Relaxed structures from a DFT study of these cases:
- a Si dangling bond (backed by two O and one Si) with As in place of the Si near the interface of SiO2 on Si(110)
- a Si dangling bond (backed by two O and one Si) near the interface of SiO2 on Si(110)

They can include metastable forms and reference structures, such as a clean host or a free molecule. Learned potentials proposed many of the starting structures, and made any amorphous part.

A periodic cell (AsH5O73Si151, charge +1, net moment 1 μB), relaxed in r2SCAN:
230
Lattice="10.8886 0 0 0 11.5491 0 -0.1241 0.8352 31.0585" pbc="T T T"
Si 1.528 4.097 0.525
Si 1.506 0.318 0.603
Si 7.933 2.156 0.618
Si 7.966 6.082 0.634
Si 2.874 6.044 0.674
Si 1.442 7.899 0.666
Si 2.731 9.867 0.697
Si 6.63 0.209 0.826
Si 2.916 2.199 0.759
Si 6.677 4.134 0.842
Si 8.078 9.927 0.799
Si 6.691 8.039 0.854
Si 9.506 2.199 2.427
Si 0.037 4.111 2.427
Si 9.523 6.04 2.447
Si 0.021 0.294 2.487
Si 0.002 7.954 2.548
Si 9.546 9.909 2.618
Si 4.075 6.043 2.696
Si 3.994 9.884 2.689
Si 5.352 0.245 2.76
Si 4.056 2.207 2.785
Si 5.408 4.115 2.778
Si 5.39 7.991 2.776
Si 8.19 2.189 4.443
Si 1.296 0.281 4.502
Si 1.289 4.126 4.468
Si 8.195 6.036 4.454
Si 1.3 7.963 4.53
Si 6.818 0.27 4.575
Si 2.643 2.199 4.616
Si 6.838 4.121 4.598
Si 2.661 6.037 4.555
Si 6.831 7.97 4.601
Si 2.642 9.89 4.58
Si 8.188 9.894 4.554
Si 9.498 2.195 6.416
Si 10.855 4.117 6.422
Si 9.497 6.049 6.429
Si 5.429 0.268 6.48
Si 10.86 0.266 6.454
Si 4.057 2.201 6.495
Si 5.437 4.115 6.491
Si 4.057 6.042 6.462
Si 5.429 7.962 6.495
Si 10.86 7.96 6.474
Si 4.055 9.897 6.473
Si 9.506 9.896 6.492
Si 1.341 0.272 8.383
Si 6.772 0.271 8.407
Si 2.704 2.192 8.412
Si 8.14 2.188 8.355
Si 1.334 4.122 8.357
Si 6.775 4.121 8.416
Si 2.707 6.037 8.389
Si 8.136 6.041 8.363
Si 1.342 7.969 8.397
Si 6.768 7.971 8.428
Si 2.708 9.888 8.41
Si 8.137 9.887 8.407
Si 4.051 2.196 10.34
Si 9.5 2.193 10.282
Si -0.026 4.117 10.285
Si 5.419 4.114 10.34
Si 4.055 6.047 10.323
Si 9.498 6.051 10.288
Si -0.016 7.963 10.329
Si 9.505 9.892 10.323
Si -0.021 11.811 10.312
Si 5.417 11.812 10.333
Si 5.42 7.965 10.359
Si 4.051 9.894 10.352
Si 8.141 2.186 12.21
Si 1.325 4.127 12.218
Si 2.695 6.043 12.24
Si 8.144 6.045 12.217
Si 6.783 11.809 12.246
Si 2.68 2.187 12.251
Si 6.783 4.122 12.255
Si 1.328 7.972 12.277
Si 6.781 7.981 12.289
Si 2.695 9.89 12.286
Si 8.157 9.887 12.252
Si 1.322 11.812 12.254
Si 4.063 2.179 14.149
Si 9.511 2.19 14.117
Si -0.028 4.114 14.143
Si 4.077 6.062 14.146
Si 9.493 6.055 14.142
Si 5.409 4.104 14.173
Si -0.024 7.967 14.22
Si 5.413 7.985 14.222
Si 4.031 9.899 14.239
Si 9.493 9.888 14.194
Si -0.026 11.81 14.19
Si 5.416 11.811 14.164
Si 8.199 2.196 16.05
Si 1.453 4.101 15.976
Si 8.062 6.045 16.003
Si 2.715 6.057 16.043
Si 2.769 2.156 16.096
Si 6.765 4.093 16.091
Si 8.069 9.893 16.073
Si 1.319 11.843 16.133
Si 6.777 11.85 16.075
Si 1.301 7.962 16.191
Si 6.693 7.982 16.208
Si 2.67 9.893 16.196
Si 9.494 5.936 17.824
Si 0.165 4.186 17.877
Si 4.113 2.174 18.047
Si 9.623 2.322 17.953
Si 4.003 5.995 17.999
Si 10.68 7.949 18.047
Si 9.411 9.947 17.977
Si 5.458 11.791 18.023
Si 5.432 4.115 18.058
Si -0.061 11.806 18.068
Si 5.278 7.936 18.178
Si 3.986 9.971 18.185
O 8.568 2.764 19.144
O 8.585 5.519 19.145
H 3.195 2.164 19.226
O 0.982 4.343 19.31
O 3.021 6.008 19.315
O 6.457 11.701 19.327
O 6.361 4.147 19.427
O 8.545 10.06 19.383
O 0.826 11.56 19.429
O 6.098 7.668 19.599
O 3.116 10.281 19.555
Si 7.948 4.144 19.736
Si 1.875 5.344 20.237
Si 7.44 10.839 20.275
Si 1.757 10.633 20.389
As -0.036 7.916 20.508
O 1.103 9.229 20.841
O 0.989 6.517 20.905
Si 6.105 8.181 21.131
O 6.651 9.706 21.113
O 8.308 4.128 21.283
O 8.106 11.883 21.309
O 2.538 4.496 21.428
O 1.969 11.472 21.741
O 4.621 8.214 21.788
O 6.986 7.202 22.092
O 3.132 2.099 22.378
O 4.98 3.989 22.36
Si 3.384 3.691 22.517
Si 8.752 4.608 22.742
Si 7.725 0.839 22.801
O 6.635 2.023 22.79
O 9.201 6.174 22.797
Si 2.11 0.985 22.95
O 9.997 3.734 23.252
Si 8.105 7.276 23.28
O 0.739 1.706 23.426
Si 6.106 3.421 23.392
Si 4.443 8.339 23.396
O 8.419 8.87 23.444
O 9.062 1.284 23.56
O 7.393 4.382 23.616
O 7.036 11.175 23.584
O 3.198 9.275 23.771
Si 10.24 2.299 23.969
O 2.953 4.066 24.044
O 4.133 6.862 24.006
O 5.82 8.934 24.027
Si 7.231 9.716 24.2
O 2.701 11.777 24.258
H 0.358 9.227 24.628
O 0.782 10.088 24.616
O 5.356 3.275 24.832
O 7.834 6.85 24.841
Si 2.382 10.267 24.759
Si 3.905 3.802 25.34
Si 3.62 6.697 25.538
O 10.148 2.537 25.578
O 2.015 6.96 25.631
O 7.593 9.914 25.764
O 10.298 7.168 25.913
O 9.09 4.888 26.129
O 4.009 5.232 26.104
Si 8.822 6.482 26.075
H 6.701 0.71 26.289
O 3.26 2.683 26.296
O 2.855 10.018 26.296
O 4.377 7.846 26.375
Si 9.477 3.44 26.74
Si 0.818 7.031 26.71
Si 6.775 10.887 26.786
O 5.303 10.288 26.97
Si 4.07 9.279 27.064
O 8.136 2.802 27.402
O 8.145 7.042 27.43
O 1.376 1.296 27.573
Si 2.653 2.271 27.72
O 0.888 5.745 27.662
O 1.029 8.292 27.687
O 10.48 3.576 28.009
O 7.48 10.857 28.244
O 9.867 12.017 28.347
O 2.183 3.614 28.506
O 9.694 9.412 28.503
O 3.743 1.473 28.62
Si 0.804 4.454 28.602
O 3.854 8.899 28.63
O 7.38 4.953 28.72
Si 0.545 12.113 28.744
Si 7.457 3.354 28.764
Si 7.421 6.553 28.778
O 5.936 2.834 28.854
O 5.912 7.143 28.865
Si 0.369 9.17 28.851
O 1.119 10.606 28.931
Si 8.938 10.794 28.882
Si 4.759 7.994 29.625
Si 4.81 2.046 29.685
O 8.308 2.91 30.089
O 8.297 6.988 30.089
O 0.673 1.326 30.175
O 0.566 4.867 30.152
O 0.484 8.494 30.316
O 3.766 6.991 30.43
O 5.529 0.88 30.547
O 8.865 10.879 30.494
H 3.554 10.708 30.618
O 4.018 3.026 30.707
O 5.509 8.992 30.653
H 5.586 5.026 30.776

A periodic cell (AsH5O73Si151, charge +2), relaxed in r2SCAN:
230
Lattice="10.8886 0 0 0 11.5491 0 -0.1241 0.8352 31.0585" pbc="T T T"
Si 1.526 4.093 0.517
Si 1.506 0.316 0.591
Si 7.937 2.151 0.609
Si 7.968 6.079 0.626
Si 2.878 6.038 0.667
Si 1.441 7.897 0.656
Si 2.735 9.862 0.687
Si 6.628 0.207 0.821
Si 2.921 2.195 0.751
Si 6.677 4.132 0.835
Si 6.689 8.039 0.847
Si 8.083 9.925 0.79
Si 9.506 2.198 2.421
Si 0.039 4.106 2.421
Si 9.522 6.04 2.443
Si 0.026 0.288 2.481
Si 0.006 7.949 2.543
Si 9.546 9.909 2.612
Si 4.074 6.044 2.69
Si 3.992 9.883 2.682
Si 5.354 0.238 2.756
Si 4.054 2.207 2.78
Si 5.412 4.109 2.772
Si 5.394 7.986 2.773
Si 8.192 2.184 4.436
Si 8.198 6.032 4.449
Si 1.296 0.281 4.496
Si 1.289 4.126 4.461
Si 1.298 7.963 4.526
Si 8.191 9.889 4.549
Si 6.817 0.27 4.572
Si 2.646 2.194 4.613
Si 6.837 4.122 4.596
Si 2.664 6.031 4.551
Si 6.83 7.971 4.601
Si 2.646 9.883 4.577
Si 9.498 2.196 6.411
Si 10.858 4.112 6.417
Si 9.497 6.049 6.426
Si -0.026 0.261 6.451
Si 5.431 0.264 6.479
Si 4.057 2.202 6.494
Si 5.439 4.11 6.489
Si 4.057 6.043 6.461
Si -0.026 7.955 6.471
Si 5.432 7.958 6.495
Si 4.054 9.897 6.473
Si 9.506 9.897 6.49
Si 1.338 0.275 8.383
Si 6.771 0.272 8.407
Si 2.706 2.188 8.412
Si 8.144 2.183 8.352
Si 1.332 4.124 8.355
Si 6.775 4.122 8.416
Si 2.708 6.034 8.388
Si 8.14 6.037 8.36
Si 1.339 7.971 8.398
Si 6.768 7.972 8.429
Si 2.709 9.885 8.41
Si 8.14 9.883 8.407
Si 4.05 2.198 10.341
Si 9.498 2.196 10.283
Si -0.024 4.113 10.285
Si 5.421 4.111 10.34
Si 4.053 6.049 10.324
Si 9.497 6.053 10.291
Si -0.015 7.961 10.331
Si 9.502 9.895 10.327
Si -0.019 11.808 10.315
Si 5.419 11.808 10.335
Si 5.421 7.962 10.36
Si 4.048 9.897 10.355
Si 8.141 2.185 12.211
Si 1.325 4.129 12.22
Si 2.697 6.041 12.241
Si 8.143 6.044 12.216
Si 2.683 2.183 12.255
Si 6.779 4.125 12.259
Si 1.326 7.974 12.281
Si 6.778 7.985 12.294
Si 2.696 9.887 12.29
Si 8.157 9.886 12.256
Si 1.32 11.815 12.259
Si 6.779 11.813 12.251
Si 9.508 2.194 14.12
Si -0.028 4.114 14.144
Si 9.489 6.058 14.143
Si 4.06 2.183 14.157
Si 5.409 4.103 14.178
Si 4.074 6.065 14.15
Si -0.025 7.966 14.222
Si 5.413 7.982 14.226
Si 4.027 9.902 14.247
Si 9.491 9.892 14.201
Si -0.026 11.811 14.196
Si 5.417 11.808 14.171
Si 1.449 4.106 15.98
Si 8.058 6.044 16.002
Si 2.714 6.058 16.047
Si 2.768 2.157 16.106
Si 8.199 2.197 16.053
Si 6.76 4.095 16.099
Si 8.068 9.889 16.078
Si 1.315 11.847 16.139
Si 6.776 11.853 16.081
Si 1.297 7.966 16.197
Si 6.69 7.984 16.215
Si 2.669 9.895 16.202
Si 9.489 5.94 17.828
Si 0.163 4.185 17.885
Si 9.618 2.325 17.96
Si 3.997 5.998 18.007
Si 10.674 7.95 18.046
Si 9.408 9.952 17.986
Si 5.46 11.791 18.031
Si 4.11 2.175 18.058
Si 5.429 4.117 18.07
Si -0.062 11.808 18.077
Si 5.277 7.937 18.187
Si 3.985 9.973 18.192
O 8.555 2.768 19.139
O 8.577 5.522 19.14
H 3.19 2.155 19.234
O 0.978 4.347 19.315
O 3.009 6.016 19.314
O 6.464 11.703 19.326
O 6.356 4.154 19.436
O 8.544 10.056 19.389
O 0.826 11.56 19.434
O 6.098 7.671 19.601
O 3.114 10.285 19.557
Si 7.945 4.149 19.744
Si 1.872 5.346 20.246
Si 7.441 10.84 20.284
Si 1.758 10.637 20.397
As -0.038 7.92 20.521
O 1.107 9.226 20.838
O 0.981 6.52 20.907
Si 6.102 8.183 21.137
O 6.645 9.709 21.113
O 8.323 4.132 21.282
O 8.111 11.884 21.31
O 2.541 4.499 21.43
O 1.97 11.473 21.746
O 4.616 8.215 21.787
O 6.985 7.203 22.092
O 3.136 2.101 22.373
O 4.982 3.993 22.359
Si 3.389 3.692 22.52
Si 8.758 4.613 22.746
Si 7.729 0.845 22.803
O 6.641 2.029 22.783
O 9.202 6.182 22.796
Si 2.115 0.99 22.954
O 10.003 3.741 23.257
Si 8.104 7.279 23.283
O 0.744 1.712 23.424
Si 6.11 3.425 23.39
Si 4.438 8.341 23.397
O 8.415 8.873 23.444
O 9.068 1.29 23.558
O 7.396 4.388 23.612
O 7.038 11.181 23.584
O 3.191 9.275 23.769
Si 10.245 2.303 23.968
O 2.957 4.065 24.045
O 4.135 6.863 24.005
O 5.816 8.941 24.022
Si 7.228 9.721 24.2
O 2.706 11.78 24.259
H 0.349 9.24 24.632
O 0.779 10.098 24.615
O 5.361 3.276 24.83
O 7.833 6.851 24.841
Si 2.38 10.27 24.758
Si 3.912 3.803 25.339
Si 3.623 6.696 25.537
O 10.154 2.536 25.578
O 2.018 6.956 25.63
O 7.586 9.916 25.765
O 10.3 7.166 25.909
O 9.09 4.887 26.127
O 4.016 5.232 26.105
Si 8.824 6.481 26.071
H 6.692 0.714 26.292
O 3.267 2.684 26.297
O 2.851 10.018 26.295
O 4.378 7.847 26.375
Si 9.479 3.439 26.735
Si 0.82 7.028 26.706
Si 6.768 10.889 26.787
O 5.298 10.289 26.981
Si 4.066 9.279 27.063
O 8.137 2.801 27.397
O 8.149 7.04 27.428
O 1.38 1.292 27.569
Si 2.655 2.269 27.716
O 0.889 5.745 27.663
O 1.029 8.29 27.684
O 10.479 3.573 28.009
O 7.477 10.86 28.245
O 9.868 12.015 28.34
O 2.183 3.609 28.51
O 9.691 9.41 28.505
O 3.742 1.47 28.621
Si 0.804 4.451 28.596
O 3.848 8.894 28.63
O 7.384 4.952 28.729
Si 0.545 12.11 28.735
Si 7.461 3.353 28.758
Si 7.423 6.551 28.773
Si 0.368 9.166 28.845
O 5.942 2.83 28.855
O 5.915 7.141 28.865
O 1.117 10.603 28.935
Si 8.937 10.795 28.874
Si 4.758 7.989 29.616
Si 4.812 2.042 29.679
O 8.312 2.907 30.086
O 8.298 6.992 30.087
O 0.671 1.323 30.17
O 0.564 4.862 30.15
O 0.484 8.486 30.312
O 3.769 6.984 30.427
O 5.526 0.874 30.546
O 8.867 10.887 30.49
H 3.561 10.709 30.611
O 4.027 3.023 30.708
O 5.504 8.985 30.653
H 5.583 5.018 30.772

A periodic cell (AsH5O73Si151), relaxed in HSE06:
230
Lattice="10.8886 0 0 0 11.5491 0 -0.1241 0.8352 31.0585" pbc="T T T"
Si 1.529 4.094 0.546
Si 1.512 0.315 0.642
Si 7.931 2.165 0.651
Si 2.871 6.048 0.692
Si 7.961 6.086 0.654
Si 1.443 7.9 0.693
Si 2.731 9.867 0.737
Si 2.914 2.201 0.789
Si 8.062 9.932 0.819
Si 6.626 0.218 0.852
Si 6.677 4.137 0.871
Si 6.686 8.037 0.874
Si 0.031 4.117 2.442
Si 0.014 0.298 2.509
Si 9.507 2.201 2.452
Si 9.521 6.04 2.462
Si -0.006 7.959 2.564
Si 9.543 9.909 2.627
Si 4.074 6.041 2.711
Si 3.998 9.884 2.719
Si 5.348 0.251 2.783
Si 4.06 2.21 2.807
Si 5.406 4.123 2.802
Si 5.383 7.994 2.791
Si 1.296 0.282 4.518
Si 8.187 2.196 4.463
Si 1.288 4.127 4.48
Si 8.192 6.042 4.467
Si 1.299 7.964 4.542
Si 6.823 0.27 4.589
Si 2.636 2.207 4.627
Si 6.841 4.122 4.613
Si 2.654 6.044 4.565
Si 6.833 7.97 4.609
Si 2.635 9.897 4.597
Si 8.184 9.899 4.563
Si 9.501 2.195 6.426
Si 10.85 4.125 6.429
Si 9.499 6.05 6.434
Si 5.425 0.275 6.485
Si 10.855 0.274 6.462
Si 4.059 2.203 6.498
Si 5.432 4.122 6.497
Si 4.059 6.042 6.463
Si 5.426 7.969 6.496
Si 10.856 7.968 6.479
Si 4.058 9.897 6.479
Si 9.509 9.896 6.495
Si 1.346 0.272 8.379
Si 6.774 0.272 8.406
Si 2.701 2.2 8.409
Si 8.134 2.197 8.355
Si 1.339 4.123 8.354
Si 6.777 4.122 8.414
Si 2.705 6.045 8.386
Si 8.131 6.05 8.36
Si 1.347 7.969 8.393
Si 6.77 7.971 8.423
Si 2.707 9.895 8.409
Si 8.131 9.895 8.402
Si 4.055 2.197 10.329
Si 9.504 2.194 10.271
Si -0.03 4.125 10.274
Si 5.415 4.122 10.33
Si 4.059 6.048 10.313
Si 9.502 6.052 10.275
Si -0.017 7.971 10.317
Si 4.056 9.894 10.342
Si 9.509 9.892 10.309
Si -0.024 11.818 10.299
Si 5.414 11.819 10.324
Si 5.418 7.973 10.351
Si 2.675 2.195 12.23
Si 8.14 2.192 12.193
Si 1.327 4.129 12.201
Si 6.788 4.123 12.236
Si 2.694 6.051 12.224
Si 8.145 6.052 12.2
Si 8.158 9.892 12.233
Si 1.326 11.812 12.233
Si 6.789 11.807 12.229
Si 1.333 7.974 12.258
Si 6.786 7.981 12.273
Si 2.695 9.897 12.268
Si 4.068 2.178 14.118
Si 9.517 2.19 14.092
Si -0.029 4.12 14.121
Si 5.407 4.11 14.143
Si 4.081 6.066 14.124
Si 9.499 6.057 14.117
Si 5.416 11.817 14.139
Si -0.023 7.972 14.196
Si 5.414 7.991 14.202
Si 4.036 9.899 14.215
Si 9.497 9.887 14.169
Si -0.026 11.813 14.161
Si 1.463 4.101 15.944
Si 8.203 2.198 16.018
Si 6.777 4.092 16.047
Si 2.717 6.061 16.02
Si 8.063 6.051 15.973
Si 8.069 9.898 16.045
Si 6.78 11.85 16.047
Si 2.774 2.159 16.059
Si 1.326 11.844 16.096
Si 1.304 7.962 16.161
Si 6.694 7.984 16.187
Si 2.669 9.895 16.165
Si 0.172 4.191 17.839
Si 9.497 5.932 17.785
Si 9.635 2.326 17.911
Si 9.412 9.958 17.944
Si 4.125 2.175 18.001
Si 5.45 4.109 18.004
Si 4.018 5.982 17.966
Si 10.673 7.954 18.01
Si -0.053 11.814 18.024
Si 5.457 11.788 17.99
Si 5.271 7.936 18.156
Si 3.98 9.974 18.154
O 8.598 2.761 19.12
O 8.597 5.51 19.11
H 3.216 2.181 19.185
O 0.982 4.347 19.278
O 3.06 5.956 19.297
O 6.439 11.688 19.307
O 6.378 4.13 19.373
O 8.554 10.088 19.354
O 0.832 11.582 19.389
O 3.113 10.296 19.527
O 6.076 7.67 19.587
Si 7.961 4.136 19.693
Si 1.882 5.337 20.202
Si 7.437 10.841 20.245
Si 1.748 10.644 20.347
As -0.031 7.913 20.453
O 1.019 6.536 20.842
O 1.083 9.243 20.778
Si 6.108 8.182 21.114
O 6.669 9.696 21.086
O 8.297 4.126 21.247
O 8.082 11.886 21.293
O 2.504 4.495 21.421
O 1.933 11.466 21.717
O 4.633 8.224 21.79
O 6.984 7.205 22.084
O 4.942 3.957 22.34
O 3.074 2.094 22.357
Si 3.346 3.678 22.501
Si 8.72 4.595 22.71
Si 7.698 0.824 22.786
O 6.609 2.005 22.788
O 9.181 6.155 22.783
Si 2.063 0.973 22.928
O 9.948 3.71 23.239
Si 8.101 7.264 23.274
O 0.693 1.685 23.418
Si 6.074 3.407 23.369
Si 4.451 8.339 23.394
O 8.421 8.855 23.44
O 9.026 1.264 23.563
O 7.353 4.38 23.569
O 7.015 11.152 23.557
O 3.223 9.295 23.766
Si 10.199 2.284 23.965
O 2.933 4.05 24.032
O 4.106 6.872 24.001
O 5.833 8.907 24.034
Si 7.235 9.704 24.189
O 2.669 11.777 24.236
H 0.399 9.184 24.624
O 0.799 10.052 24.625
O 5.335 3.272 24.812
O 7.845 6.84 24.837
Si 2.394 10.268 24.755
Si 3.887 3.796 25.324
Si 3.601 6.698 25.532
O 10.112 2.534 25.571
O 1.999 6.958 25.645
O 7.61 9.926 25.742
O 10.291 7.152 25.939
O 9.07 4.88 26.137
O 3.993 5.228 26.078
Si 8.812 6.474 26.086
H 6.688 0.706 26.273
O 3.251 2.684 26.292
O 2.887 10.03 26.285
O 4.364 7.836 26.372
Si 9.47 3.439 26.749
Si 0.811 7.034 26.734
Si 6.79 10.886 26.773
O 5.332 10.26 26.964
Si 4.086 9.272 27.064
O 8.144 2.803 27.437
O 8.127 7.033 27.435
O 1.392 1.297 27.604
Si 2.663 2.279 27.727
O 0.895 5.762 27.694
O 1.02 8.303 27.696
O 10.497 3.588 27.993
O 7.508 10.871 28.218
O 9.887 12.02 28.38
O 2.192 3.627 28.495
O 9.704 9.423 28.529
O 3.767 1.498 28.616
Si 0.812 4.458 28.613
O 3.874 8.898 28.627
O 7.385 4.955 28.733
Si 7.465 3.36 28.8
Si 7.415 6.551 28.796
Si 0.563 12.113 28.776
O 5.945 2.847 28.888
O 5.906 7.134 28.878
Si 0.376 9.176 28.873
O 1.133 10.606 28.943
Si 8.945 10.803 28.899
Si 4.76 7.992 29.64
Si 4.811 2.062 29.709
O 8.312 2.926 30.122
O 8.287 6.986 30.104
O 0.695 1.317 30.203
O 0.579 4.851 30.164
O 0.497 8.505 30.333
O 3.755 7.005 30.44
O 8.829 10.882 30.501
O 5.524 0.898 30.572
O 3.999 3.029 30.718
O 5.515 8.985 30.661
H 3.55 10.703 30.656
H 5.588 5.027 30.803
